Relaxed surfaces of Nd4Se5Te (I-4)

Miller indices refer to the conventional cell with roughly a = 8.9 Å, c = 27.2 Å. A slab's termination, or an adsorbate's site, needn't be the most stable one. Unless it was free, the lattice is the bulk crystal's, which may come from another functional.

A (101) slab (32 Nd, 40 Se and 8 Te atoms), relaxed in r2SCAN+rVV10 with the first 47 atoms held:
80
Lattice="8.9485 0 0 -4.4743 14.3115 0 0 0 33.0827" pbc="T T F"
Nd -2.302 11.542 12.056
Se 7.359 3.495 12.156
Se 0.63 10.722 12.168
Nd 3.43 9.111 12.298
Se 2.89 0.1 12.378
Se 0.642 7.318 12.416
Nd 4.474 2.803 12.604
Se 3.778 12.043 12.564
Nd 6.73 6.502 12.694
Se 1.59 3.094 13.376
Nd 1.221 13.182 13.734
Se 6.095 9.054 13.994
Nd 2.219 5.832 14.73
Se 8.315 0.368 14.807
Nd 0 9.36 14.762
Se -1.547 12.117 14.936
Se 5.124 1.372 15.129
Nd 7.877 3.254 15.089
Te 5.154 4.909 15.102
Se 2.853 8.657 15.198
Se -0.642 6.324 15.437
Nd 2.263 0.639 15.503
Se 1.547 11.682 16.26
Nd 5.519 7.696 16.597
Te 1.714 3.484 16.823
Nd 2.212 14.298 17.487
Se -0.63 8.915 17.658
Se 2.846 6.658 17.9
Nd -1.221 11.824 17.86
Se -3.841 13.666 17.886
Te 7.234 3.059 18.115
Se 5.171 10.213 18.125
Se 3.825 0.354 18.223
Nd 2.302 9.508 18.236
Nd 0 5.913 18.338
Se 6.103 6.252 19.134
Nd 1.072 1.844 19.373
Se 1.584 12.008 19.681
Te 3.794 3.183 20.346
Nd 4.474 12.269 20.43
Nd -2.302 8.744 20.555
Se 7.359 0.697 20.656
Se 0.63 7.924 20.668
Nd 3.43 6.313 20.798
Se 0.642 4.52 20.916
Se -1.584 11.613 20.878
Se 3.778 9.246 21.064
Se 5.731 0.215 7.896
Nd 5.457 10.478 8.505
Se -0.776 11.514 9.012
Te -1.116 5.89 9.173
Se 2.774 9.537 9.185
Nd 6.669 2.617 9.282
Nd 3.184 0.331 9.429
Se 0.586 2.053 9.37
Se -3.919 13 9.551
Se 3.833 3.152 9.717
Nd 2.059 12.351 9.818
Nd 0.01 8.766 9.965
Se 6.07 8.93 10.693
Nd 1.21 4.512 10.818
Se 6.063 0.51 11.299
Te 3.828 6.009 11.72
Nd -0.005 0.752 12.004
Nd 4.495 0.092 21.162
Nd 6.699 3.769 21.351
Se 1.589 0.311 21.827
Nd 1.318 10.491 22.258
Se 5.987 6.397 22.435
Nd 2.149 3.024 23.243
Nd -0.152 6.474 23.176
Se 3.92 11.866 23.276
Nd 7.823 0.457 23.643
Se 2.599 5.881 23.638
Se -1.005 9.361 23.615
Se 0.666 12.984 23.614
Te 5.165 2.17 23.724
Nd -2.166 12.28 23.767
Se -0.677 3.516 23.89
Te 1.501 0.516 25.393

A (116) slab (48 Nd, 60 Se and 12 Te atoms), relaxed in r2SCAN+rVV10 with the first 50 atoms held:
120
Lattice="12.6551 0 0 0 23.3482 0 0 0 26.5462" pbc="T T F"
Te 10.962 7.085 11.341
Se 11.061 14.768 11.258
Se 11.089 22.562 11.315
Te 7.059 8.342 11.444
Se 4.742 10.926 11.375
Se 4.751 18.655 11.418
Se 8.821 4.358 11.512
Se 8.89 19.928 11.504
Se 7.026 0.552 11.603
Se 7.002 16.064 11.577
Se 8.799 12.324 11.711
Se 1.553 1.879 11.95
Se 1.594 13.633 12.071
Se 1.577 17.677 12.118
Se 1.566 21.465 12.1
Te 1.693 5.896 12.192
Se 1.586 9.836 12.156
Nd 3.989 0.233 12.417
Nd 11.818 4.135 12.518
Nd 3.975 8.089 12.561
Nd 11.794 12.022 12.64
Nd 3.836 15.845 12.648
Nd 11.89 19.555 12.553
Se 10.162 1.792 13.35
Nd 7.092 18.462 13.336
Te 5.596 5.589 13.416
Se 5.653 13.517 13.401
Se 10.093 17.348 13.352
Nd 8.666 22.181 13.42
Nd 7.164 2.816 13.463
Nd 8.68 6.728 13.535
Nd 8.819 14.602 13.539
Se 5.63 21.308 13.46
Se 10.184 9.704 13.587
Nd 7.189 10.68 13.6
Nd 0 0.202 13.853
Nd 3.164 11.937 13.939
Nd 3.164 19.722 13.942
Nd 0 8.11 14.028
Se 11.102 21.209 14.828
Se 4.733 9.623 14.943
Te 4.635 1.94 15.025
Se 4.762 17.418 14.999
Te 0.731 3.197 15.128
Se 11.069 5.782 15.059
Se 11.078 13.51 15.102
Se 2.562 14.784 15.188
Se 2.493 22.562 15.197
Se 0.675 10.919 15.262
Se 0.698 18.755 15.288
Te 0.267 13.883 7.713
Se 2.979 2.092 7.872
Se 0.228 5.958 8.014
Se 2.875 9.835 8.052
Te 7.476 11.44 8.082
Se 2.95 17.667 8.088
Se 0.238 21.461 8.062
Se 7.765 7.052 8.256
Se 8.331 23.05 8.304
Se 7.786 3.321 8.432
Se 8.007 18.821 8.368
Se 8.006 15.136 8.538
Nd 10.106 5.399 8.842
Nd 5.612 9.172 8.839
Nd 5.685 1.241 8.883
Nd 10.117 13.151 8.969
Nd 5.673 17.204 9.046
Nd 10.074 20.923 8.965
Nd 1.202 0.353 9.433
Nd 2.129 4.169 9.59
Se 3.889 6.754 9.638
Nd 1.105 8.067 9.648
Nd 2.082 12.029 9.613
Se 11.89 3.002 9.688
Se 11.955 18.486 9.698
Nd 2.142 19.822 9.675
Se 3.89 22.385 9.73
Te 11.812 10.673 9.761
Se 3.919 14.744 9.83
Nd 1.049 15.966 9.777
Nd 6.385 5.336 10.114
Nd 9.419 1.539 10.205
Nd 9.442 17.136 10.226
Nd 6.393 13.298 10.298
Se 4.798 2.965 11.075
Se 2.513 7.164 15.206
Se 7.798 20.01 15.915
Te 8.087 0.632 16.127
Se 7.977 8.403 16.111
Se 7.872 12.442 16.111
Nd 10.436 18.409 16.136
Nd 5.38 22.228 16.233
Nd 10.522 2.87 16.333
Nd 5.277 6.721 16.346
Nd 10.329 10.626 16.319
Nd 5.363 14.328 16.293
Se 8.004 16.229 16.286
Se 7.847 4.621 16.464
Nd 2.544 9.478 17.045
Nd 0.796 13.272 16.983
Nd 2.244 17.059 17.005
Nd 0.631 21.018 17.077
Nd 2.378 1.536 17.15
Nd 1.253 5.684 17.333
Se 12.205 8.345 17.316
Se 3.571 12.179 17.262
Se 3.646 19.879 17.281
Nd 6.032 18.209 17.375
Nd 9.899 6.588 17.456
Nd 9.84 14.271 17.504
Te 12.108 0.469 17.566
Nd 6.069 2.526 17.609
Se 12.243 15.891 17.616
Se 3.727 4.154 17.769
Se 4.546 16.043 18.519
Se 4.571 0.322 18.643
Se 11.488 4.522 18.589
Se 3.569 7.471 18.649
Se 11.307 12.114 18.633
Te 11.444 19.461 18.812

A (123) slab (48 Nd, 60 Se and 12 Te atoms), relaxed in r2SCAN+rVV10 with the first 49 atoms held:
120
Lattice="14.9946 0 0 -2.6702 19.8305 0 0 0 26.5406" pbc="T T F"
Se 12.493 7.888 11.278
Se 8.621 1.23 11.435
Se 8.941 5.55 11.421
Se 13.082 12.151 11.36
Se 1.835 14.518 11.421
Se 8.433 8.903 11.547
Se 2.448 18.757 11.459
Se 12.516 15.524 11.611
Se 5.081 15.553 11.637
Se 11.897 2.318 11.687
Se 4.533 2.373 11.729
Te 0.883 8.827 11.694
Nd 7.091 3.466 12.619
Nd 11.636 5.156 12.593
Nd 10.94 9.997 12.693
Nd 0.888 11.766 12.676
Nd 0.204 16.647 12.738
Nd 4.989 18.351 12.84
Nd 7.606 15.035 13.125
Nd 10.994 17.632 13.107
Te -1.17 19.401 13.106
Nd 14.404 1.974 13.17
Nd 2.974 4.438 13.194
Se 5.651 6.083 13.221
Se 3.774 11.78 13.201
Se 9.816 12.72 13.214
Se 7.941 18.367 13.205
Te -0.262 5.243 13.328
Nd 3.652 8.623 13.252
Nd 8.251 7.29 14.017
Nd 12.44 13.755 14.017
Nd 4.379 0.535 14.065
Nd 10.375 1.397 14.066
Nd 3.593 14.617 14.065
Se 7.282 0.911 14.537
Se 9.263 4.14 14.538
Se 11.133 7.407 14.475
Te 13.491 10.671 14.473
Se 0.504 14.063 14.548
Se 2.449 17.324 14.499
Se 9.822 15.604 14.939
Se 13.082 0.037 15.021
Se 1.835 2.404 15.082
Se 2.448 6.643 15.12
Se 5.951 8.947 15.096
Se 6.271 13.267 15.082
Se 5.763 16.62 15.208
Se 5.081 3.439 15.298
Se 12.516 3.41 15.272
Te 4.173 1.303 7.582
Se 4.328 6.526 7.801
Se 8.873 17.424 7.764
Se 7.917 7.794 7.936
Se 11.002 1.357 7.952
Se 0.037 7.831 8.016
Se 11.888 14.245 8.081
Se 4.373 14.551 8.098
Nd 3.794 3.907 9.037
Nd 2.677 8.505 9.011
Nd 6.887 15.802 9.007
Te 1.409 11.678 9.118
Nd 11.354 16.954 9.07
Nd 13.183 2.347 9.175
Te -0.147 17.138 9.179
Nd 7.77 10.287 9.251
Se 10.72 10.443 9.345
Se 5.375 18.267 9.334
Se 12.286 5.072 9.475
Nd 10.22 7.275 9.542
Nd -0.659 14.16 9.54
Nd 6.304 0.969 9.638
Se 6.612 3.957 9.625
Nd -1.257 9.879 9.553
Nd 2.954 16.579 9.589
Nd 6.195 6.766 10.117
Se 7.39 13.044 10.094
Nd 8.102 19.417 10.058
Se 5.028 9.758 10.33
Te 1.03 3.113 10.45
Nd -0.127 6.118 10.354
Nd 4.312 12.771 10.377
Nd 10.467 13.336 10.423
Se 11.076 19.453 10.619
Se 9.244 16.042 10.929
Se 3.116 6.36 11.012
Te -1.773 16.541 15.341
Se 9.172 10.075 15.362
Se 1.859 10.21 15.76
Nd 0.202 4.629 16.352
Nd 5.028 6.278 16.351
Nd 4.589 11.238 16.353
Nd 8.893 13.102 16.43
Nd 8.426 17.689 16.394
Nd -2.008 19.453 16.416
Nd 8.011 2.857 16.715
Nd 11.662 9.602 16.727
Se 9.782 0.509 16.804
Se 7.808 6.105 16.908
Se 3.053 13.69 16.858
Nd 10.807 5.803 17.003
Nd 0.184 12.65 16.957
Se 0.917 19.554 17.048
Te 11.906 12.705 17.258
Nd 1.7 16.529 17.339
Nd 3.108 2.489 17.568
Te 13.819 7.148 17.589
Nd 1.896 8.021 17.586
Nd 12.317 1.642 17.651
Nd 7.613 9.096 17.661
Nd 5.573 14.985 17.663
Se 0.259 2.255 18.129
Se 2.748 5.246 18.194
Se 4.6 8.638 18.241
Se 6.837 11.804 18.223
Se 8.305 15.397 18.153
Te 10.676 18.649 18.43
Se 10.198 3.54 18.566
Se 10.172 8.177 18.668
Se -0.002 14.748 18.662
Se 4.001 16.977 18.759

A (001) slab (16 Nd, 20 Se and 4 Te atoms), relaxed in r2SCAN+rVV10:
40
Lattice="8.9485 0 0 0 8.9485 0 0 0 28.2984" pbc="T T F"
Te 1.822 0.572 7.751
Te 7.127 8.376 7.751
Nd 8.162 2.2 8.596
Nd 0.787 6.748 8.596
Se 1.686 3.941 9.169
Se 7.262 5.007 9.169
Nd 4.474 4.474 10.019
Se 5.166 1.684 10.206
Se 3.783 7.265 10.206
Nd 2.331 1.064 10.761
Nd 6.617 7.885 10.761
Se 8.383 1.616 11.354
Se 0.566 7.332 11.354
Nd 0 4.474 11.857
Se 2.872 3.86 12.434
Se 6.076 5.088 12.434
Nd 5.708 2.123 13.093
Nd 3.241 6.825 13.093
Se 2.92 0.712 13.712
Se 6.028 8.237 13.712
Se 8.237 2.92 14.586
Se 0.712 6.028 14.586
Nd 2.123 3.241 15.206
Nd 6.825 5.708 15.206
Se 5.088 2.872 15.864
Se 3.86 6.076 15.864
Nd 4.474 0 16.442
Se 1.616 0.566 16.945
Se 7.332 8.383 16.945
Nd 7.885 2.331 17.537
Nd 1.064 6.617 17.537
Se 1.684 3.783 18.092
Se 7.265 5.166 18.092
Nd 4.474 4.474 18.279
Se 5.007 1.686 19.129
Se 3.941 7.262 19.129
Nd 2.2 0.787 19.702
Nd 6.748 8.162 19.702
Te 8.376 1.822 20.547
Te 0.572 7.127 20.547

A (101) slab (32 Nd, 40 Se and 8 Te atoms), relaxed in r2SCAN+rVV10 with the first 38 atoms held:
80
Lattice="8.9485 0 0 -4.4743 14.3115 0 0 0 31.7626" pbc="T T F"
Nd -2.302 11.542 12.056
Se 7.359 3.495 12.156
Se 0.63 10.722 12.168
Nd 3.43 9.111 12.298
Se 2.89 0.1 12.378
Se 0.642 7.318 12.416
Nd 4.474 2.803 12.604
Se 3.778 12.043 12.564
Nd 6.73 6.502 12.694
Se 1.59 3.094 13.376
Nd 1.221 13.182 13.734
Se 6.095 9.054 13.994
Nd 2.219 5.832 14.73
Se 8.315 0.368 14.807
Nd 0 9.36 14.762
Se -1.547 12.117 14.936
Se 5.124 1.372 15.129
Nd 7.877 3.254 15.089
Te 5.154 4.909 15.102
Se 2.853 8.657 15.198
Se -0.642 6.324 15.437
Nd 2.263 0.639 15.503
Se 1.547 11.682 16.26
Nd 5.519 7.696 16.597
Te 1.714 3.484 16.823
Nd 2.212 14.298 17.487
Se -0.63 8.915 17.658
Se 2.846 6.658 17.9
Nd -1.221 11.824 17.86
Se -3.841 13.666 17.886
Te 7.234 3.059 18.115
Se 5.171 10.213 18.125
Se 3.825 0.354 18.223
Nd 2.302 9.508 18.236
Nd 0 5.913 18.338
Se 6.103 6.252 19.134
Nd 1.072 1.844 19.373
Se 1.584 12.008 19.681
Se 5.687 0.219 7.908
Te 1.745 6.526 8.181
Nd 5.459 10.475 8.53
Se -0.774 11.486 9.041
Se 0.547 2.059 9.334
Nd 6.626 2.658 9.285
Se 2.859 9.683 9.298
Nd 3.146 0.347 9.382
Te -1.727 5.838 9.48
Se -3.922 13.007 9.562
Se 3.823 3.125 9.776
Nd 0.081 8.52 9.793
Nd 2.02 12.39 9.826
Nd 1.182 4.699 10.5
Se 6.097 8.948 10.728
Se 6.077 0.516 11.348
Te 3.796 5.994 11.884
Nd 0.016 0.819 11.953
Te 3.813 3.247 20.23
Nd 4.479 12.273 20.405
Nd -2.199 8.669 20.55
Se 7.342 0.713 20.67
Se 0.71 7.96 20.717
Se 0.588 4.506 20.839
Nd 3.445 6.398 20.846
Se -1.58 11.589 20.813
Nd 4.423 0.118 21.13
Se 3.902 9.318 21.138
Nd 6.681 3.777 21.28
Se 1.602 0.347 22.12
Nd 1.467 10.484 22.26
Se 6.046 6.37 22.486
Nd 2.264 3.244 22.998
Nd -0.112 6.399 23.152
Se 4 11.978 23.421
Nd 7.661 0.53 23.464
Nd -2.019 11.883 23.558
Se 0.638 12.95 23.631
Te 5.073 2.195 23.668
Se 2.646 5.989 23.682
Se -0.888 9.287 23.68
Se -0.483 3.355 23.934

A (213) slab (48 Nd, 60 Se and 12 Te atoms), relaxed in r2SCAN+rVV10 with the first 47 atoms held:
120
Lattice="14.9946 0 0 2.6702 19.8305 0 0 0 26.5998" pbc="T T F"
Se 1.221 8.604 11.273
Se 4.004 11.88 11.441
Se 15.386 14.227 11.421
Se 14.833 18.463 11.432
Te 8.488 1.036 11.518
Te 8.154 5.124 11.483
Se 4.535 7.625 11.473
Te 9.917 12.638 11.817
Se 7.819 15.973 11.929
Se 1.033 2.817 11.955
Se 14.037 6.04 11.973
Se 5.88 19.239 11.963
Se 12.156 9.3 12.059
Nd 1.996 5.851 12.286
Nd 6.681 13.234 12.375
Nd 8.766 18.959 12.408
Nd 10.984 6.597 12.462
Nd 13.013 12.303 12.478
Se 4.537 4.748 13.211
Se 6.48 10.368 13.239
Se 15.708 11.326 13.235
Se 2.373 16.915 13.209
Se 10.846 3.754 13.325
Nd 6.78 7.214 13.315
Nd 3.391 9.638 13.334
Nd 14.274 16.249 13.333
Se 11.567 17.91 13.291
Nd 11.039 0.611 13.374
Nd 2.563 13.725 13.392
Nd 3.332 2.065 13.67
Nd 13.728 3.599 13.771
Nd 10.245 15.273 13.76
Nd 5.275 16.966 13.812
Nd 14.373 8.77 13.885
Nd 9.538 10.33 13.851
Se 5.121 14.141 14.738
Se 1.903 7.515 14.837
Se 12.752 14.165 14.804
Se 13.545 0.887 14.934
Te 6.101 1.032 14.854
Se 9.463 7.524 14.875
Se 1.333 4.163 15.102
Se 12.716 6.51 15.082
Se 12.163 10.747 15.093
Te 8.154 17.238 15.144
Se 4.535 19.739 15.134
Te 8.488 13.15 15.179
Se 4.135 0.208 7.799
Se 14.638 6.69 7.809
Se 6.847 15.425 7.824
Se 14.896 2.14 7.853
Te 10.108 0.744 8.014
Se 3.819 10.795 8.151
Se 7.604 3.818 8.282
Se 6.058 7.364 8.273
Se 14.614 17.096 8.35
Se 1.923 14.054 8.39
Nd 6.681 1.12 8.817
Nd 8.643 6.537 8.826
Nd 4.787 13.509 8.773
Nd 13.112 0.208 8.927
Nd 14.106 14.342 8.883
Se 3.435 18.706 9.205
Nd 14.438 4.428 9.434
Se 13.72 11.434 9.448
Nd 6.227 17.698 9.431
Se 2.485 4.741 9.482
Se 11.484 5.779 9.531
Se 9.375 17.976 9.542
Nd 2.327 1.631 9.56
Se 7.282 12.353 9.624
Nd 9.031 14.824 9.652
Nd 13.729 8.282 9.793
Nd 5.86 9.722 9.942
Nd 1.616 11.367 9.956
Nd 10.162 3.184 10.104
Nd 5.274 5.009 10.082
Nd 12.282 18.152 10.059
Nd 16.993 16.516 10.252
Se 12.032 15.23 10.804
Se 5.032 2.103 10.955
Te 8.799 8.743 11.034
Se 12.697 2.061 11.138
Se 4.569 15.288 11.137
Te 7.293 4.833 15.465
Se 5.159 8.107 15.602
Se 3.246 11.475 15.796
Se 16.171 15.078 15.881
Nd 17.154 17.997 15.979
Se 13.991 18.195 15.965
Nd 10.387 4.726 16.091
Nd 4.081 5.306 16.219
Nd 10.824 18.679 16.215
Se 9.487 1.742 16.462
Nd 6.224 11.154 16.457
Nd 0.785 1.908 16.893
Nd 15.022 6.113 16.922
Nd 11.528 8.512 16.929
Se 4.678 16.941 16.93
Nd 10.927 12.7 16.981
Se 10.815 15.858 16.968
Nd 6.818 19.253 16.988
Se 3.669 2.375 17.186
Se 13.211 3.636 17.191
Se 14.533 8.914 17.159
Se 9.124 10.184 17.155
Nd 3.81 14.198 17.21
Nd 13.614 15.358 17.29
Nd 12.092 0.973 17.372
Nd 2.815 8.936 17.362
Nd 7.509 7.35 17.546
Nd 6.698 2.537 17.552
Se 2.395 6.284 18.399
Se 10.221 6.42 18.394
Se 9.264 19.595 18.49
Se 17.119 19.673 18.457
Se 13.106 13.064 18.664
Te 6.126 13.261 18.667
Te 5.436 9.346 18.937
Te 5.901 5.106 18.987

A (211) slab (48 Nd, 60 Se and 12 Te atoms), relaxed in r2SCAN+rVV10 with the first 46 atoms held:
120
Lattice="14.9946 0 0 6.9841 18.3361 0 0 0 28.6708" pbc="T T F"
Se 2.279 1.325 11.98
Se 5.844 10.506 11.98
Nd 4.01 3.936 12.221
Se 15.156 8.632 12.249
Se 8.621 15.432 12.436
Nd 6.229 7.629 12.687
Nd 8.214 3.048 12.786
Se 11.611 10.453 12.937
Nd 14.404 17.265 12.887
Se 5.532 1.472 13.004
Se 13.092 1.51 12.998
Se 9.114 8.057 12.992
Nd 10.921 13.574 13.11
Se 10.46 4.862 13.305
Se 13.803 14.01 13.292
Se 8.321 12.211 13.595
Se 9.846 0.716 13.693
Nd 10.375 17.634 13.886
Nd 14.306 11.152 13.956
Nd 16.28 6.577 14.11
Nd 15.616 2.387 14.306
Se 13.774 5.004 14.294
Te 17.402 11.791 14.33
Se 20.112 14.064 14.291
Te 6.223 5.075 14.444
Te 3.837 8.405 14.643
Nd 19.373 17.113 14.574
Se 7.282 17.718 14.558
Te 16.495 15.768 14.767
Se 2.838 4.178 14.943
Nd 5.644 11.2 14.892
Nd 11.604 2.886 15.206
Nd 9.761 10.156 15.322
Nd 7.659 14.923 15.446
Nd 8.992 6.197 15.544
Se 13.082 17.578 15.547
Se 14.567 8.72 15.678
Se 7.204 8.787 15.659
Se 10.612 15.224 15.653
Nd 5.456 2.329 15.865
Se 8.514 2.938 15.939
Se 11.933 12.094 15.939
Se 2.832 1.065 16.208
Nd 13.665 14.704 16.18
Se 11.291 7.865 16.395
Nd 8.899 0.061 16.646
Se 16.891 5.311 7.892
Se 17.948 8.863 8.933
Se 9.039 18.215 8.907
Nd 5.396 10.649 9.05
Nd 4.537 6.315 9.08
Nd 1.367 2.72 9.23
Se 10.407 8.913 9.223
Se 7.572 12.474 9.312
Se 4.252 3.26 9.408
Se 13.639 1.71 9.656
Se 6.896 8.24 9.656
Nd 15.834 6.83 9.993
Se 12.901 6.633 10.14
Nd 4.557 0.518 10.226
Te 18.531 12.764 10.196
Se 10.314 3.393 10.348
Se 11.312 12.567 10.299
Te 7.731 0.96 10.35
Nd 12.821 9.744 10.536
Nd 13.793 14.078 10.467
Nd 9.794 6.431 10.635
Te 16.146 15.975 10.572
Te 6.876 5.033 10.8
Nd 10.887 0.474 10.868
Se 15.076 11.599 10.928
Nd 8.906 10.543 10.989
Nd 7.098 17.898 11.24
Nd 12.901 4.053 11.49
Nd 6.183 13.682 11.561
Se 19.682 16.424 11.59
Se 15.923 4.411 11.677
Se 3.416 6.778 11.689
Nd 17.695 10.091 11.677
Se 11.895 16.293 11.663
Nd 17.909 13.856 16.724
Se 14.333 2.873 16.839
Se 11.811 0.5 16.908
Nd 17.106 9.666 16.855
Se 7.784 12.245 16.99
Se 15.219 12.238 16.982
Nd 13.663 5.913 17.094
Se 16.574 6.54 17.18
Se 20.161 15.686 17.253
Se 4.479 11.434 17.597
Nd 2.095 3.669 17.761
Se 11.067 4.585 17.844
Nd 11.026 17.163 17.837
Nd 13.111 10.07 17.963
Nd 10.462 13.051 18.327
Te 15.851 15.851 18.399
Te 4.959 4.149 18.483
Se 7.891 6.493 18.507
Nd 6.94 9.471 18.472
Te 6.421 0.771 18.65
Se 9.89 10.064 18.644
Nd 8.092 3.422 18.73
Se 8.669 15.403 18.708
Se 12.576 14.977 18.883
Nd 10.525 7.31 19.046
Nd 6.318 13.685 19.05
Nd 12.795 2.372 19.208
Nd 18.586 17.119 19.359
Te 4.205 8.093 19.489
Se 9.975 1.341 19.628
Se 13.323 7.628 19.595
Nd 14.95 13.158 19.645
Se 15.944 10.2 19.716
Se 15.109 4.474 19.872
Nd 16.188 7.147 19.871
Se 18.334 13.893 20.037
Se 12.514 11.822 20.156
Nd 18.751 11.033 20.339
Se 13.709 0.11 20.511
Se 6.567 11.356 20.751

A (323) slab (80 Nd, 100 Se and 20 Te atoms), relaxed in r2SCAN+rVV10 with the first 82 atoms held:
200
Lattice="19.6211 0 0 2.8249 23.1767 0 0 0 28.8748" pbc="T T F"
Nd 1.49 3.74 12.008
Nd 3.376 19.188 12.009
Se 20.06 6.728 12.235
Se 10.212 6.791 12.224
Se 11.091 14.532 12.227
Se 20.83 14.659 12.191
Se 21.974 22.181 12.172
Te 12.045 22.101 12.272
Se 8.896 10.88 12.547
Se 7.997 3.138 12.592
Nd 13.267 6.153 12.579
Nd 15.3 21.46 12.636
Te 9.783 18.702 12.659
Se 7.74 21.589 12.666
Se 6.031 5.977 12.828
Se 6.998 13.709 12.763
Nd 18.339 13.307 13.1
Nd 17.509 5.486 13.168
Nd 19.497 21.005 13.277
Se 11.506 4.022 13.743
Se 12.404 11.699 13.721
Nd 14.766 9.912 13.844
Nd 15.79 17.376 13.781
Se 13.6 19.308 13.787
Nd 13.934 2.068 13.861
Se 18.935 3.031 13.903
Te 20.038 10.744 13.924
Se 20.829 18.427 13.934
Nd 5.113 3.322 13.972
Te 3.81 13.049 13.968
Nd 9.803 1.372 14.083
Se 2.442 1.563 14.101
Se 2.914 5.322 14.118
Nd 11.816 16.733 14.117
Se 4.287 16.96 14.081
Nd 6.944 18.688 14.104
Se 4.828 20.719 14.1
Se 3.506 9.04 14.179
Nd 10.614 9.087 14.186
Nd 6.092 10.838 14.155
Nd 8.713 5.382 14.403
Nd 9.652 13.11 14.402
Se 16.429 0.725 14.62
Se 6.546 0.853 14.585
Se 7.69 8.374 14.566
Se 8.601 16.098 14.628
Se 18.374 16.161 14.617
Te 17.383 8.295 14.666
Se 17.058 20.25 14.941
Nd 1.016 7.653 15.029
Se 16.159 12.508 14.986
Nd 21.43 15.524 14.972
Te 15.12 4.895 15.053
Se 13.077 7.783 15.059
Se 14.193 15.347 15.222
Se 15.16 23.079 15.157
Nd 6.88 22.677 15.494
Nd 6.05 14.856 15.561
Nd 5.213 7.199 15.671
Se 19.669 13.393 16.137
Se 20.566 21.069 16.115
Nd 1.506 3.569 16.175
Se 18.938 5.502 16.181
Nd 3.307 19.282 16.238
Se 6.545 4.62 16.327
Nd 2.475 11.438 16.254
Se 7.476 12.401 16.297
Te 8.579 20.114 16.317
Nd 13.275 12.692 16.366
Te 11.972 22.42 16.361
Nd 17.154 2.927 16.511
Se 9.624 3.154 16.475
Nd 12.281 4.881 16.498
Se 10.165 6.913 16.494
Nd 17.965 10.742 16.477
Se 10.605 10.933 16.495
Se 11.077 14.692 16.512
Nd 14.254 20.208 16.549
Se 11.668 18.41 16.573
Nd 18.776 18.457 16.58
Nd 16.875 14.752 16.797
Nd 17.814 22.48 16.796
Se 13.802 7.841 7.894
Se 14.697 15.571 8.017
Se 16.81 0.202 8.757
Se 17.507 8.251 8.889
Te 5.978 14.617 8.861
Se 18.447 16.148 8.867
Te 10.143 17.535 8.992
Se 8.383 2.014 9.23
Se 8.692 6.133 9.168
Nd 20.048 6.645 9.331
Nd 11.184 7.643 9.314
Se 9.296 9.907 9.337
Nd 22.091 22.09 9.333
Nd 15.607 5.951 9.399
Se 13.61 12.383 9.352
Se 9.585 13.635 9.37
Nd 20.748 14.476 9.362
Se 10.198 21.478 9.359
Nd 12.794 22.959 9.449
Te 3.972 12.795 9.504
Nd 12.199 15.156 9.476
Nd 16.363 13.66 9.6
Se 14.795 20.487 9.57
Nd 17.929 21.273 9.625
Nd 14.867 9.698 9.696
Nd 15.809 17.499 9.725
Se 5.052 20.77 9.821
Se 12.624 5.171 9.876
Se 2.839 5.295 9.885
Te 1.73 9.366 9.98
Se 0.676 1.5 10.136
Se 18.969 12.385 10.116
Se 2.595 16.956 10.142
Nd 7.263 12.003 10.235
Se 18.29 4.49 10.271
Nd 7.971 19.889 10.328
Se 20.329 19.86 10.334
Nd 9.989 4.021 10.641
Nd 12.088 19.379 10.779
Nd 11.213 11.679 10.911
Se 4.278 2.174 11.283
Nd 7.789 8.019 11.295
Se 5.544 9.78 11.288
Nd 8.622 15.846 11.331
Se 6.255 17.68 11.349
Nd 6.688 0.662 11.404
Te 11.857 1.344 11.354
Nd 17.59 1.584 11.517
Se 12.634 9.079 11.507
Nd 18.527 9.425 11.486
Se 13.54 16.888 11.454
Nd 19.431 17.185 11.538
Te 15.229 3.667 11.554
Nd 4.419 15.19 11.645
Nd 3.545 7.432 11.719
Se 16.274 11.369 11.721
Se 15.719 7.595 11.767
Se 16.699 15.411 11.785
Se 17.256 19.167 11.767
Se 17.788 22.922 11.846
Nd 5.273 22.964 11.841
Se 4.113 2.343 16.942
Se 14.809 10.186 16.892
Se 15.931 17.686 16.917
Se 13.918 2.313 17.009
Se 5.011 10.124 16.974
Te 5.88 17.63 17.108
Se 2.719 6.477 17.318
Se 19.584 1.432 17.358
Te 3.645 14.307 17.431
Nd 9.033 17.038 17.439
Se 21.279 17.103 17.39
Se 4.68 21.795 17.358
Se 20.446 9.299 17.483
Nd 7.103 1.404 17.634
Nd 12.313 8.855 17.746
Nd 13.452 16.629 17.948
Nd 11.218 0.913 18.046
Nd 8.558 5.14 18.461
Nd 9.614 12.594 18.581
Se 15.678 21.846 18.56
Nd 4.616 4.612 18.731
Se 14.71 14.043 18.667
Nd 20.444 14.282 18.675
Se 7.602 14.787 18.653
Nd 10.912 20.51 18.723
Nd 21.533 21.96 18.744
Te 13.909 6.508 18.772
Se 6.074 7.116 18.814
Nd 5.822 12.379 18.761
Se 7.932 22.673 18.814
Nd 19.563 6.469 18.879
Nd 6.63 20.042 18.85
Nd 2.551 0.874 18.994
Se 16.492 0.981 18.977
Nd 3.574 8.676 19.049
Se 18.046 12.478 19.086
Se 18.416 16.277 19.057
Se 19.004 20.268 19.069
Se 17.219 4.65 19.275
Se 13.399 19.146 19.316
Te 17.245 8.701 19.373
Nd 15.278 11.281 19.425
Nd 14.463 3.593 19.462
Se 1.718 3.856 19.465
Se 12.406 11.282 19.486
Se 3.37 19.476 19.484
Te 11.34 3.762 19.622
Se 2.689 11.621 19.565
Se 6.871 3.348 19.861
Nd 20.51 18.178 19.896
Se 8.946 18.667 19.868
Te 8.88 0.126 19.962
Nd 18.847 2.396 19.984
Nd 19.78 10.272 20.103
Se 7.857 11.08 20.073
Se 1.52 7.875 20.931
Se 0.584 0.099 20.958
